Relaxed point defects in AgGaTe2 (I-42d)

Each is one defect in a periodic cell, named by the atoms that it adds and removes. Nearby atoms may have rearranged, and its site needn't be the most stable one. Unless it was free, the lattice is the bulk crystal's, which may come from another functional.

One Ag vacancy (Ag15Ga16Te32), relaxed in r2SCAN:
63
Lattice="-12.7296 0 0 0 -12.7296 0 19.0944 19.0944 12.1311" pbc="T T T"
Ga -9.584 -9.576 0.031
Ag -6.365 -6.365 0
Ag 0 -6.365 0.015
Ga -3.146 -3.153 0.031
Te -1.651 -1.451 1.356
Te 1.651 1.451 1.356
Te -8.091 -7.959 1.516
Te -1.706 -7.977 1.527
Te -4.639 -4.77 1.516
Te 1.706 -4.752 1.527
Te -8.069 -1.597 1.516
Te -4.661 1.597 1.516
Ag -0.079 -3.09 2.941
Ag 0.079 3.09 2.941
Ga -3.165 -6.364 3.034
Ga 3.165 -6.365 3.034
Ag -6.366 -3.191 3.037
Ga -3.162 -0.042 2.981
Ga 3.162 0.042 2.981
Ag -6.364 3.191 3.037
Te -1.569 -4.867 4.53
Te -4.765 -1.475 4.545
Te 1.592 -1.468 4.517
Te -1.592 1.468 4.517
Te 4.765 1.475 4.545
Te 1.569 4.867 4.53
Te 4.769 -4.903 4.558
Te -4.769 4.903 4.558
Ga 0 0 6.037
Ag 3.164 -3.175 6.057
Ga 6.365 0 6.066
Ag -3.164 3.175 6.057
Ag 3.19 3.2 6.074
Ga 0 6.365 6.066
Ga 6.365 6.365 6.094
Ag 9.54 9.529 6.074
Te 1.462 1.596 7.573
Te 7.84 1.6 7.586
Te 4.897 4.773 7.614
Te 11.231 4.796 7.601
Te 1.498 7.934 7.601
Te 7.832 7.956 7.614
Te 4.89 11.13 7.586
Te 11.268 11.134 7.573
Ga 12.729 3.199 9.097
Ga 12.73 9.53 9.097
Ag 3.173 12.731 9.094
Ag 9.556 12.728 9.094
Ga 6.407 3.203 9.15
Ag 9.455 6.286 9.19
Ag 3.275 6.444 9.19
Ga 6.323 9.527 9.15
Te 14.342 4.658 10.604
Te 11.117 8.071 10.604
Te 7.962 11.026 10.615
Te 14.324 11.004 10.615
Te 4.768 14.434 10.615
Te 11.135 14.455 10.615
Te 7.815 4.714 10.775
Te 4.914 8.016 10.775
Ag 12.73 6.365 12.116
Ga 15.941 9.511 12.1
Ga 9.518 15.948 12.1
